Relaxed structures from a DFT study of interstitial H near the interface of amorphous HfO2 on amorphous InGa3Zn2O8

They can include metastable forms and reference structures, such as a clean host or a free molecule. Learned potentials proposed many of the starting structures, and made any amorphous part.

A periodic cell (Ga30HHf40In10O160Zn20, charge +1), relaxed in r2SCAN:
261
Lattice="11 0 0 0 11 0 0 0 25.96" pbc="T T T"
O 6.281 8.389 0.006
Ga 0.862 4.843 0.196
O 0.624 1.33 0.379
Ga 1.806 9.358 0.553
O 4.513 5.736 0.734
O 4.28 10.984 0.664
O 0.501 8.079 0.841
O 3.44 8.452 0.912
Zn 4.767 1.885 0.979
O 10.271 5.835 0.954
In 9.732 2.433 1.089
O 7.694 9.957 1.321
Zn 7.28 0.846 1.715
O 1.826 5.511 1.683
O 7.174 5.855 1.708
Zn 7.073 7.964 1.779
In 9.786 9.802 1.823
O 1.046 10.371 1.946
Ga 1.403 1.293 2.124
O 6.214 2.615 2.141
Zn 5.702 4.568 2.069
Ga 4.496 9.767 2.094
O 3.157 2.024 2.175
Ga 0.504 6.778 2.275
O 9.018 7.776 2.34
O 0.592 3.035 2.38
O 9.338 0.852 2.467
Ga 8.891 5.609 2.523
In 3.466 6.759 2.456
O 8.901 3.721 2.555
Zn 2.624 3.837 2.697
O 5.227 8.071 2.858
O 5.771 0.051 2.987
O 1.71 7.854 3.166
O 4.235 4.886 3.377
O 3.35 10.163 3.492
Zn 7.545 2.871 3.614
O 10.585 5.801 3.566
Zn 4.063 1.014 3.692
Ga 1.51 9.665 3.731
Ga 0.154 4.069 3.879
O 10.3 9.634 3.993
O 1.169 0.759 4.067
O 8.166 6.04 4.29
In 10.077 0.79 4.493
In 9.048 7.942 4.489
Ga 6.741 10.639 4.473
O 1.888 4.253 4.577
Ga 5.443 7.865 4.709
O 7.089 8.875 4.709
O 8.014 0.963 4.938
O 3.473 6.884 4.866
O 10.23 2.956 5.023
O 6.62 3.536 5.117
Ga 3.46 5.033 5.16
O 3.695 1.986 5.253
Ga 7.21 5.181 5.552
O 1.617 9.326 5.598
O 5.883 6.42 5.724
O 5.867 0.233 5.988
In 1.904 1.283 5.992
Ga 2.742 8.012 6.095
Zn 5.066 2.903 6.17
O 4.557 8.681 6.346
O 9.714 7.901 6.463
O 10.802 0.332 6.557
Zn 10.989 9.325 6.646
Ga 7.444 1.123 6.756
Ga 10.422 3.386 6.788
O 4.067 4.525 6.852
Ga 4.718 10.377 7.095
O 1.046 2.667 7.309
O 10.509 5.136 7.278
O 7.92 5.184 7.284
O 3.027 0.055 7.383
Zn 5.633 7.222 7.412
O 6.297 2.32 7.588
O 9.068 2.31 7.566
Ga 9.117 6.598 7.615
O 2.019 7.386 7.67
O 8.285 10.756 7.782
Ga 9.907 0.624 8.197
Zn 0.932 5.831 8.232
O 7.388 7.625 8.236
O 0.378 9.802 8.643
O 5.75 10.357 8.626
In 7.684 3.606 8.681
Ga 4.191 4.658 8.778
Ga 7.468 9.396 8.833
O 4.54 6.662 8.913
Ga 2.165 10.345 8.853
Zn 1.758 2.638 9.012
Zn 5.43 1.608 9.205
O 3.759 2.856 9.16
O 10.199 6.882 9.214
Ga 2.821 7.379 9.39
O 3.434 9.17 9.501
O 5.992 4.624 9.6
O 2.362 5.441 9.567
O 1.936 0.757 9.967
O 9.891 1 10.031
Ga 10.724 8.661 9.99
O 7.157 2.062 10.102
O 8.954 9.317 10.107
In 6.332 6.638 10.18
O 8.871 4.151 10.449
Ga 4.909 9.923 10.447
O 6.436 8.819 10.492
O 1.357 7.825 10.587
Ga 9.558 5.86 10.687
O 4.833 0.701 10.797
O 1.155 3.126 10.765
Ga 8.29 0.935 11.01
Zn 0.462 0.406 11.116
In 3.278 1.984 11.22
O 8.142 6.848 11.195
Ga 1.85 4.805 11.385
Zn 7.236 3.482 11.566
O 3.553 4.034 11.662
O 10.993 5.317 11.686
Ga 7.983 8.818 11.669
O 0.068 9.572 11.846
O 5.103 6.736 11.943
In 10.287 3.124 12.023
H 4.183 8.344 12.079
O 4.396 9.286 12.213
O 7.673 10.676 12.2
O 8.356 2.096 12.505
Ga 4.712 5.066 12.536
Ga 1.137 8.021 12.478
O 0 1.266 12.797
O 2.149 6.31 12.806
O 2.855 0.902 12.947
O 6.246 4.176 12.966
O 1.302 3.685 13.337
O 10.643 7.383 13.422
Zn 5.974 7.768 13.379
O 7.758 8.267 13.393
Zn 10.389 10.402 13.466
Zn 3.442 10.174 13.638
O 9.72 4.185 13.807
Hf 0.277 5.483 13.872
O 2.148 8.615 14.012
Hf 7.426 0.806 14.09
Hf 1.566 1.895 14.113
O 4.317 5.255 14.385
Zn 9.043 7.475 14.615
O 5.736 2.027 14.692
Hf 3.178 6.918 14.725
O 8.947 10.684 14.729
O 4.933 7.969 14.93
Hf 5.759 4.015 15.049
O 0.573 10.817 15.035
O 8.464 2.136 15.34
O 6.133 10.61 15.25
O 1.677 5.664 15.372
O 3.03 2.418 15.497
O 3.335 10.545 15.531
O 7.342 5.071 15.577
O 10.09 5.944 15.611
O 0.389 2.213 15.75
Hf 9.143 4.081 15.813
Hf 9.949 0.858 16.112
Hf 4.604 0.994 16.11
O 7.954 7.903 16.16
Hf 1.567 9.473 16.178
Hf 6.175 8.891 16.463
O 2.713 7.698 16.591
O 10.992 8.111 16.685
O 5.409 3.942 17.019
O 10.961 4.127 17.061
Hf 0.687 6.206 17.093
Hf 1.83 3 17.153
O 5.473 7.19 17.525
O 10.151 10.389 17.494
O 5.944 1.205 17.606
O 8.438 4.279 17.712
Hf 6.855 5.636 17.804
Hf 9.143 8.507 17.753
O 9.513 1.837 17.881
O 3.497 1.886 17.892
O 4.949 9.713 17.947
O 7.503 9.722 17.899
O 2.149 10.122 17.893
O 2.187 4.838 18.012
Hf 3.686 8.081 18.448
O 1.041 1.794 18.554
O 8.235 6.86 18.68
Hf 5.277 2.849 18.802
Hf 10.054 3.652 18.906
O 10.746 5.775 18.904
O 1.654 7.521 18.975
Hf 6.411 10.957 19.237
Hf 10.073 0.424 19.257
Hf 2.675 0.519 19.331
O 6.07 4.78 19.409
O 10.139 8.45 19.545
O 3.84 6.466 19.677
O 6.919 2.099 19.79
Hf 1.78 5.629 19.93
O 4.63 0.94 19.993
O 3.248 9.426 20.092
O 8.365 10.812 20.124
O 0.777 10.796 20.179
O 0.724 3.911 20.319
O 8.848 4.533 20.26
O 4.189 3.448 20.431
O 9.857 2.09 20.46
Hf 9.461 6.506 20.453
Hf 0.971 8.781 20.523
O 6.139 9.757 20.938
O 2.358 1.623 21.131
Hf 4.743 5.326 21.185
Hf 7.616 3.254 21.29
O 0.411 6.795 21.266
O 8.053 7.692 21.315
Hf 0.551 2.302 21.541
O 2.659 5.593 21.748
Hf 8.104 9.634 21.816
Hf 4.367 9.049 21.87
O 10.273 9.475 21.935
Hf 4.208 2.017 22.007
O 6.642 4.902 21.977
O 5.295 7.184 22.016
O 2.282 8.438 22.153
O 6.227 2.139 22.498
O 9.142 5.722 22.47
O 4.217 10.968 22.52
O 8.705 2.814 22.938
O 4.243 3.976 22.902
Hf 7.237 6.679 22.947
O 0.476 3.486 23.131
Hf 1.628 6.761 23.084
O 0.427 0.939 23.229
O 7.197 8.709 23.491
O 8.669 10.766 23.493
Hf 10.664 10.154 23.747
Hf 9.652 4.385 23.876
O 3.167 1.72 24.021
O 0.327 8.203 23.971
O 4.274 8.924 24.015
Hf 7.103 2.198 24.405
O 3.1 6.358 24.407
O 0.31 5.79 24.519
O 5.791 5.962 24.464
Hf 3.92 10.863 24.558
O 6.065 0.311 24.686
Hf 1.266 2.18 24.668
O 8.472 6.578 24.734
Hf 4.138 4.478 24.79
O 1.915 10.295 24.953
O 8.022 3.932 25.055
Hf 7.492 9.957 25.151
O 5.421 3.001 25.402
Hf 10.186 7.356 25.398
Hf 4.63 7.455 25.356
O 10.667 3.495 25.527
O 2.326 3.821 25.481
O 9.596 9.414 25.505
Zn 7.197 5.485 25.808
O 8.202 1.281 25.888

A periodic cell (Ga30HHf40In10O160Zn20, charge +1), relaxed in r2SCAN:
261
Lattice="11 0 0 0 11 0 0 0 25.96" pbc="T T T"
O 6.291 8.379 0.003
Ga 0.86 4.842 0.201
O 0.618 1.325 0.375
Ga 1.806 9.352 0.554
O 4.513 5.735 0.73
O 4.282 10.985 0.662
O 0.529 8.048 0.822
O 3.447 8.454 0.911
Zn 4.761 1.888 0.98
O 10.264 5.831 0.957
In 9.723 2.433 1.088
O 7.681 9.961 1.326
Zn 7.27 0.85 1.723
O 1.825 5.505 1.686
O 7.172 5.86 1.709
Zn 7.07 7.966 1.787
In 9.773 9.813 1.831
O 1.029 10.361 1.942
Ga 1.393 1.29 2.123
O 6.209 2.616 2.142
Zn 5.702 4.571 2.077
Ga 4.492 9.77 2.097
O 3.147 2.022 2.17
Ga 0.502 6.775 2.276
O 9.024 7.785 2.336
O 0.582 3.032 2.376
O 9.327 0.86 2.474
Ga 8.889 5.61 2.524
In 3.462 6.762 2.456
O 8.893 3.723 2.55
Zn 2.622 3.835 2.696
O 5.223 8.075 2.861
O 5.763 0.055 2.996
O 1.705 7.856 3.164
O 4.231 4.891 3.374
O 3.337 10.168 3.484
Zn 7.546 2.876 3.619
O 10.581 5.801 3.567
Zn 4.056 1.017 3.69
Ga 1.499 9.664 3.733
Ga 0.148 4.067 3.875
O 10.291 9.641 3.998
O 1.161 0.76 4.064
O 8.161 6.05 4.285
In 10.072 0.795 4.506
In 9.042 7.949 4.493
Ga 6.731 10.647 4.486
O 1.882 4.256 4.568
Ga 5.436 7.874 4.714
O 7.085 8.882 4.704
O 8.009 0.967 4.949
O 3.469 6.889 4.868
O 10.214 2.967 5.021
O 6.614 3.557 5.108
O 3.696 1.999 5.243
Ga 3.452 5.037 5.157
Ga 7.207 5.196 5.553
O 1.601 9.319 5.597
O 5.89 6.442 5.736
O 5.866 0.23 6.01
In 1.91 1.286 5.987
Ga 2.736 8.014 6.102
Zn 5.068 2.913 6.163
O 4.549 8.684 6.346
O 9.691 7.911 6.475
O 10.806 0.336 6.567
Zn 10.982 9.324 6.662
Ga 7.451 1.114 6.772
Ga 10.42 3.398 6.787
O 4.073 4.54 6.841
Ga 4.72 10.367 7.122
O 1.056 2.694 7.275
O 10.492 5.144 7.299
O 7.909 5.206 7.289
O 3.024 0.052 7.37
Zn 5.625 7.238 7.425
O 6.308 2.334 7.575
O 9.078 2.313 7.575
Ga 9.107 6.613 7.638
O 2.008 7.404 7.679
O 8.29 10.757 7.806
Ga 9.915 0.621 8.214
Zn 0.919 5.852 8.237
O 7.364 7.636 8.293
O 5.755 10.329 8.644
In 7.694 3.618 8.676
O 0.353 9.803 8.66
Ga 4.188 4.675 8.769
Ga 2.149 10.352 8.839
O 4.527 6.665 8.921
Ga 7.445 9.412 8.874
Zn 1.74 2.656 8.988
O 3.744 2.88 9.128
Zn 5.446 1.616 9.17
O 10.18 6.908 9.237
Ga 2.811 7.399 9.411
O 3.432 9.184 9.466
O 5.995 4.625 9.598
O 2.345 5.463 9.563
O 1.921 0.779 9.93
O 9.904 0.996 10.049
Ga 10.716 8.682 10.039
O 7.184 2.054 10.084
In 6.312 6.649 10.189
O 8.919 9.327 10.154
O 8.864 4.168 10.458
Ga 4.846 9.925 10.52
O 1.36 7.838 10.615
O 6.362 8.829 10.595
O 4.837 0.739 10.731
O 1.114 3.153 10.726
Ga 9.541 5.883 10.707
Ga 8.299 0.921 11.009
Zn 0.5 0.43 11.14
In 3.283 2.022 11.171
O 8.116 6.856 11.229
Ga 1.826 4.818 11.358
Zn 7.227 3.475 11.532
O 3.53 4.058 11.626
O 10.988 5.338 11.686
Ga 7.942 8.819 11.715
O 0.093 9.593 11.863
In 10.285 3.135 12.017
O 5.147 6.692 11.971
O 3.984 9.648 12.224
O 7.669 10.681 12.223
H 3.426 10.474 12.29
O 8.335 2.091 12.51
Ga 4.702 5.032 12.524
Ga 1.216 8.07 12.516
O 2.818 0.942 12.847
O 10.954 1.268 12.806
O 2.158 6.3 12.828
O 6.242 4.14 12.951
O 1.28 3.668 13.314
Zn 6.132 7.428 13.425
O 10.679 7.4 13.415
O 7.78 8.259 13.451
Zn 10.38 10.404 13.473
O 9.703 4.213 13.789
Hf 0.287 5.486 13.854
Hf 7.446 0.837 14.066
Hf 1.578 1.854 14.065
O 2.127 8.548 14.144
Zn 4.36 9.763 14.097
O 4.37 5.249 14.389
Zn 9.128 7.512 14.64
O 5.754 2.009 14.693
Hf 3.154 6.859 14.728
O 8.934 10.692 14.746
O 4.957 7.991 14.845
Hf 5.811 4.004 15.037
O 0.572 10.827 15.044
O 6.05 10.534 15.143
O 8.465 2.152 15.336
O 1.687 5.601 15.379
O 3.009 2.428 15.482
O 3.368 10.568 15.549
O 7.369 5.088 15.562
O 10.125 5.946 15.611
O 0.363 2.241 15.718
Hf 9.181 4.082 15.801
Hf 9.957 0.869 16.115
Hf 4.558 1.074 16.115
Hf 1.612 9.461 16.105
O 7.994 7.891 16.177
Hf 6.237 8.877 16.516
O 2.731 7.647 16.604
O 0.014 8.118 16.68
O 5.424 3.892 16.993
Hf 1.809 3.007 17.128
O 10.966 4.13 17.074
Hf 0.712 6.209 17.095
O 5.494 7.17 17.447
O 10.159 10.396 17.502
O 5.928 1.171 17.59
O 8.448 4.281 17.694
Hf 6.882 5.633 17.798
Hf 9.193 8.511 17.758
O 9.507 1.841 17.886
O 3.493 1.901 17.879
O 7.541 9.743 17.878
O 2.215 10.078 17.869
O 2.191 4.833 18.016
O 5.01 9.653 18.019
Hf 3.676 8.084 18.447
O 1.041 1.771 18.519
O 8.235 6.868 18.683
Hf 5.28 2.84 18.798
Hf 10.05 3.653 18.908
O 10.747 5.782 18.898
O 1.653 7.517 18.985
Hf 6.407 10.946 19.246
Hf 10.072 0.426 19.259
Hf 2.664 0.5 19.306
O 6.064 4.777 19.385
O 10.146 8.445 19.555
O 3.853 6.469 19.663
O 6.919 2.091 19.782
Hf 1.781 5.625 19.928
O 4.623 0.932 19.977
O 3.234 9.419 20.107
O 8.366 10.804 20.126
O 8.835 4.531 20.247
O 0.782 10.786 20.157
O 0.722 3.907 20.308
O 4.196 3.445 20.426
O 9.859 2.09 20.466
Hf 9.463 6.502 20.453
Hf 0.981 8.778 20.536
O 6.145 9.762 20.956
O 2.353 1.624 21.117
Hf 4.746 5.325 21.177
Hf 7.617 3.245 21.291
O 0.413 6.788 21.27
O 8.06 7.693 21.316
Hf 0.553 2.308 21.547
O 2.667 5.596 21.74
Hf 8.113 9.633 21.824
Hf 4.366 9.047 21.875
O 10.284 9.485 21.936
Hf 4.199 2.014 22.001
O 6.641 4.897 21.965
O 5.3 7.182 22.013
O 2.281 8.434 22.17
O 6.223 2.135 22.491
O 9.14 5.711 22.455
O 4.208 10.967 22.517
O 8.699 2.819 22.944
O 4.24 3.973 22.897
Hf 7.241 6.674 22.943
O 0.472 3.494 23.132
Hf 1.624 6.753 23.087
O 0.429 0.94 23.229
O 7.219 8.697 23.501
O 8.676 10.763 23.501
Hf 10.67 10.154 23.755
Hf 9.639 4.396 23.89
O 3.161 1.719 24.018
O 0.313 8.195 23.966
O 4.282 8.925 24.016
Hf 7.098 2.191 24.404
O 3.104 6.357 24.403
O 0.31 5.788 24.525
O 5.795 5.957 24.459
Hf 3.917 10.863 24.557
O 6.062 0.304 24.677
Hf 1.262 2.185 24.669
O 8.488 6.532 24.721
Hf 4.137 4.477 24.786
O 1.912 10.286 24.951
O 8.018 3.916 25.072
Hf 7.492 9.959 25.158
O 5.416 2.994 25.397
Hf 10.183 7.355 25.404
Hf 4.635 7.452 25.357
O 10.665 3.494 25.528
O 2.326 3.822 25.48
O 9.597 9.41 25.518
Zn 7.191 5.477 25.812
O 8.194 1.268 25.887

A periodic cell (Ga30HHf40In10O160Zn20, charge +1), relaxed in r2SCAN:
261
Lattice="11 0 0 0 11 0 0 0 25.96" pbc="T T T"
O 6.278 8.388 0.006
Ga 0.86 4.844 0.192
O 0.623 1.329 0.38
Ga 1.802 9.357 0.55
O 4.507 5.735 0.734
O 4.273 10.985 0.665
O 0.505 8.07 0.834
O 3.436 8.452 0.912
Zn 4.76 1.884 0.983
O 10.264 5.833 0.952
In 9.73 2.431 1.089
O 7.686 9.957 1.323
Zn 7.272 0.847 1.713
O 1.82 5.507 1.682
O 7.169 5.855 1.707
Zn 7.07 7.962 1.778
In 9.779 9.804 1.821
O 1.037 10.367 1.943
Ga 1.397 1.29 2.128
O 6.208 2.615 2.139
Zn 5.695 4.569 2.069
Ga 4.49 9.767 2.093
O 3.151 2.021 2.185
Ga 0.495 6.774 2.272
O 9.018 7.775 2.336
O 0.583 3.028 2.384
O 9.332 0.851 2.467
Ga 8.885 5.604 2.522
In 3.456 6.761 2.453
O 8.892 3.717 2.553
Zn 2.615 3.838 2.692
O 5.221 8.069 2.857
O 5.761 0.051 2.99
O 1.698 7.85 3.166
O 4.227 4.891 3.376
O 3.339 10.154 3.488
Zn 7.539 2.866 3.612
O 10.578 5.795 3.566
Zn 4.043 1.005 3.701
Ga 1.497 9.658 3.729
Ga 0.148 4.064 3.882
O 10.298 9.632 3.989
O 1.163 0.752 4.072
O 8.159 6.038 4.287
In 10.074 0.789 4.492
In 9.049 7.937 4.485
Ga 6.742 10.638 4.468
O 1.884 4.247 4.572
Ga 5.441 7.865 4.704
O 7.09 8.873 4.704
O 8.013 0.962 4.937
O 3.455 6.888 4.874
O 10.216 2.957 5.025
O 6.599 3.533 5.107
Ga 3.446 5.042 5.155
O 3.683 1.925 5.296
Ga 7.198 5.174 5.543
O 1.615 9.335 5.601
O 5.876 6.418 5.718
O 5.875 0.23 5.988
In 1.886 1.223 6.021
Ga 2.741 8.022 6.109
Zn 5.049 2.899 6.161
O 4.557 8.684 6.33
O 9.722 7.889 6.457
O 10.789 0.318 6.564
Zn 10.991 9.315 6.662
Ga 7.447 1.12 6.757
Ga 10.419 3.385 6.79
O 4.056 4.524 6.838
Ga 4.719 10.378 7.081
O 1.031 2.642 7.307
O 10.521 5.133 7.286
O 7.928 5.163 7.266
O 3.022 0.002 7.425
Zn 5.639 7.23 7.404
O 6.292 2.316 7.581
O 9.063 2.303 7.571
Ga 9.111 6.587 7.604
O 2.023 7.436 7.706
O 8.278 10.752 7.792
Ga 9.9 0.619 8.21
Zn 0.92 5.877 8.246
O 7.4 7.608 8.222
O 5.736 10.284 8.61
In 7.677 3.602 8.682
O 0.366 9.804 8.661
Ga 4.173 4.676 8.757
Ga 7.467 9.375 8.823
O 4.531 6.68 8.891
Ga 2.16 10.332 8.91
Zn 1.727 2.662 9.013
O 3.727 2.881 9.147
Zn 5.397 1.665 9.187
O 10.18 6.883 9.206
Ga 2.825 7.373 9.438
O 5.973 4.622 9.563
O 2.361 5.45 9.575
O 3.383 9.169 9.688
O 1.894 0.777 9.967
O 9.853 0.994 10.047
Ga 10.7 8.661 9.998
O 7.125 2.074 10.118
O 8.932 9.324 10.129
In 6.315 6.62 10.178
O 8.857 4.143 10.449
Ga 4.931 9.913 10.428
O 6.432 8.791 10.476
O 1.306 7.79 10.584
O 4.781 0.703 10.712
Ga 9.549 5.852 10.678
O 1.141 3.141 10.772
Ga 8.246 0.927 11.017
Zn 0.431 0.418 11.128
In 3.251 1.993 11.205
O 8.134 6.836 11.188
Ga 1.844 4.818 11.399
Zn 7.245 3.487 11.584
O 3.538 4.026 11.681
O 10.972 5.316 11.693
Ga 7.962 8.791 11.675
O 0.058 9.579 11.838
O 5.05 6.728 11.882
In 10.287 3.124 12.042
O 7.546 10.687 12.203
O 4.87 9.616 12.446
O 8.361 2.081 12.513
Ga 4.714 5.074 12.521
Ga 1.133 8.019 12.462
H 5.612 10.232 12.587
O 0.004 1.27 12.822
O 2.113 6.296 12.802
O 2.85 0.907 12.934
O 6.237 4.171 12.974
Zn 5.808 7.893 13.256
O 1.28 3.689 13.358
O 10.637 7.414 13.438
O 7.67 8.254 13.383
Zn 10.409 10.382 13.48
Zn 3.447 10.198 13.658
O 9.701 4.195 13.81
Hf 0.259 5.502 13.875
O 2.212 8.642 13.92
Hf 7.445 0.846 14.119
Hf 1.586 1.906 14.121
O 4.296 5.268 14.368
Zn 8.983 7.478 14.576
O 5.753 2.044 14.71
Hf 3.179 6.938 14.699
O 8.95 10.69 14.724
O 4.927 7.968 14.941
O 0.569 10.787 15.037
Hf 5.723 4.033 15.058
O 6.13 10.623 15.246
O 8.495 2.147 15.355
O 1.667 5.697 15.363
O 3.065 2.453 15.491
O 7.315 5.079 15.591
O 10.072 5.961 15.609
O 3.312 10.574 15.554
O 0.446 2.167 15.783
Hf 9.12 4.111 15.814
Hf 9.967 0.852 16.118
Hf 4.61 1.001 16.12
O 7.956 7.909 16.156
Hf 1.567 9.481 16.21
Hf 6.173 8.885 16.442
O 2.718 7.721 16.577
O 10.995 8.112 16.698
O 5.395 3.949 17.031
O 10.955 4.122 17.04
Hf 0.678 6.207 17.087
Hf 1.846 3.002 17.16
O 5.476 7.193 17.532
O 10.158 10.387 17.5
O 5.953 1.212 17.611
O 8.433 4.276 17.719
Hf 6.848 5.637 17.813
Hf 9.14 8.507 17.751
O 9.525 1.83 17.887
O 3.501 1.878 17.891
O 4.946 9.717 17.931
O 7.502 9.723 17.895
O 2.127 10.131 17.919
O 2.182 4.845 18.007
Hf 3.692 8.08 18.445
O 1.052 1.818 18.579
O 8.236 6.86 18.679
Hf 5.281 2.849 18.811
Hf 10.061 3.65 18.901
O 10.745 5.772 18.899
O 1.659 7.522 18.971
Hf 6.41 10.951 19.232
Hf 10.069 0.421 19.268
Hf 2.674 0.529 19.345
O 6.071 4.778 19.419
O 10.14 8.451 19.544
O 3.841 6.463 19.675
O 6.922 2.099 19.796
Hf 1.781 5.633 19.928
O 4.631 0.943 19.996
O 3.255 9.425 20.091
O 8.36 10.81 20.125
O 0.775 10.803 20.192
O 0.722 3.918 20.326
O 8.853 4.531 20.259
O 4.185 3.448 20.433
O 9.854 2.091 20.464
Hf 9.462 6.505 20.451
Hf 0.972 8.783 20.517
O 6.137 9.753 20.935
O 2.36 1.624 21.143
Hf 4.743 5.326 21.188
Hf 7.623 3.255 21.29
O 0.412 6.798 21.261
O 8.053 7.69 21.315
Hf 0.551 2.306 21.54
O 2.659 5.596 21.747
Hf 8.101 9.631 21.817
Hf 4.367 9.049 21.87
O 10.267 9.477 21.933
Hf 4.211 2.019 22.012
O 6.642 4.901 21.98
O 5.294 7.183 22.017
O 2.28 8.441 22.151
O 6.228 2.14 22.501
O 9.143 5.72 22.468
O 4.219 10.968 22.521
O 8.706 2.813 22.942
O 4.243 3.977 22.904
Hf 7.237 6.677 22.946
O 0.475 3.487 23.133
Hf 1.627 6.763 23.082
O 0.423 0.94 23.23
O 7.194 8.707 23.491
O 8.664 10.765 23.494
Hf 10.659 10.155 23.745
Hf 9.65 4.385 23.878
O 3.167 1.72 24.024
O 0.321 8.203 23.967
O 4.271 8.924 24.015
Hf 7.101 2.198 24.407
O 3.096 6.358 24.407
O 0.309 5.791 24.518
O 5.788 5.962 24.465
Hf 3.917 10.862 24.558
O 6.061 0.31 24.689
Hf 1.264 2.179 24.669
O 8.47 6.574 24.732
Hf 4.136 4.478 24.792
O 1.912 10.295 24.951
O 8.021 3.929 25.059
Hf 7.488 9.956 25.152
O 5.418 3 25.404
Hf 10.183 7.356 25.396
Hf 4.627 7.455 25.355
O 10.666 3.494 25.528
O 2.325 3.82 25.483
O 9.592 9.414 25.508
Zn 7.194 5.484 25.807
O 8.2 1.277 25.889
